Relaxed crystal structures

SrCo3O4 (I-42m), relaxed in r2SCAN:
{"group": "I-42m", "cell": {"a": 5.312, "c": 6.918}, "sites": [["Sr", "2a", 0, 0, 0], ["Co", "2b", 0, 0, 0.5], ["Co", "4d", 0, 0.5, 0.25], ["O", "8i", 0.2916, 0.2916, 0.173]]}

SrCoO2 (P4/nmm), relaxed in r2SCAN:
{"group": "P4/nmm", "origin": 2, "cell": {"a": 3.703, "c": 9.01}, "sites": [["Sr", "2c", 0.25, 0.25, 0.3603], ["Co", "2a", 0.75, 0.25, 0], ["O", "2c", 0.25, 0.25, 0.0693], ["O", "2c", 0.25, 0.25, 0.6362]]}

SrZnO2 (P4/nmm), relaxed in r2SCAN:
{"group": "P4/nmm", "origin": 2, "cell": {"a": 3.715, "c": 9.09}, "sites": [["Sr", "2c", 0.25, 0.25, 0.3621], ["Zn", "2a", 0.75, 0.25, 0], ["O", "2c", 0.25, 0.25, 0.0752], ["O", "2c", 0.25, 0.25, 0.6362]]}

Sr2TcO4 (I4/mmm), relaxed in r2SCAN:
{"group": "I4/mmm", "cell": {"a": 3.925, "c": 12.677}, "sites": [["Sr", "4e", 0, 0, 0.3538], ["Tc", "2a", 0, 0, 0], ["O", "4c", 0, 0.5, 0], ["O", "4e", 0, 0, 0.1619]]}

Sr2CoO3 (P42/mcm), relaxed in r2SCAN:
{"group": "P4_2/mcm", "cell": {"a": 5.222, "c": 7.163}, "sites": [["Sr", "4e", 0, 0.5, 0.25], ["Co", "2a", 0, 0, 0], ["O", "2b", 0, 0, 0.25], ["O", "4i", 0.2614, 0.2614, 0]]}

Sr2ZnO3 (P42/mcm), relaxed in r2SCAN:
{"group": "P4_2/mcm", "cell": {"a": 5.156, "c": 7.655}, "sites": [["Sr", "4e", 0, 0.5, 0.25], ["Zn", "2a", 0, 0, 0], ["O", "2b", 0, 0, 0.25], ["O", "4i", 0.273, 0.273, 0]]}

Sr3NiO4 (Pm-3m), relaxed in r2SCAN:
{"group": "Pm-3m", "cell": {"a": 4.98}, "sites": [["Ni", "1a", 0, 0, 0], ["Sr", "3c", 0, 0.5, 0.5], ["O", "3d", 0.5, 0, 0], ["O", "1b", 0.5, 0.5, 0.5]]}

SrTc2O6 (P42/mnm), relaxed in r2SCAN:
{"group": "P4_2/mnm", "cell": {"a": 4.863, "c": 9.502}, "sites": [["Sr", "2a", 0, 0, 0], ["Tc", "4e", 0, 0, 0.3317], ["O", "4f", 0.3357, 0.3357, 0], ["O", "8j", 0.2737, 0.2737, 0.3026]]}
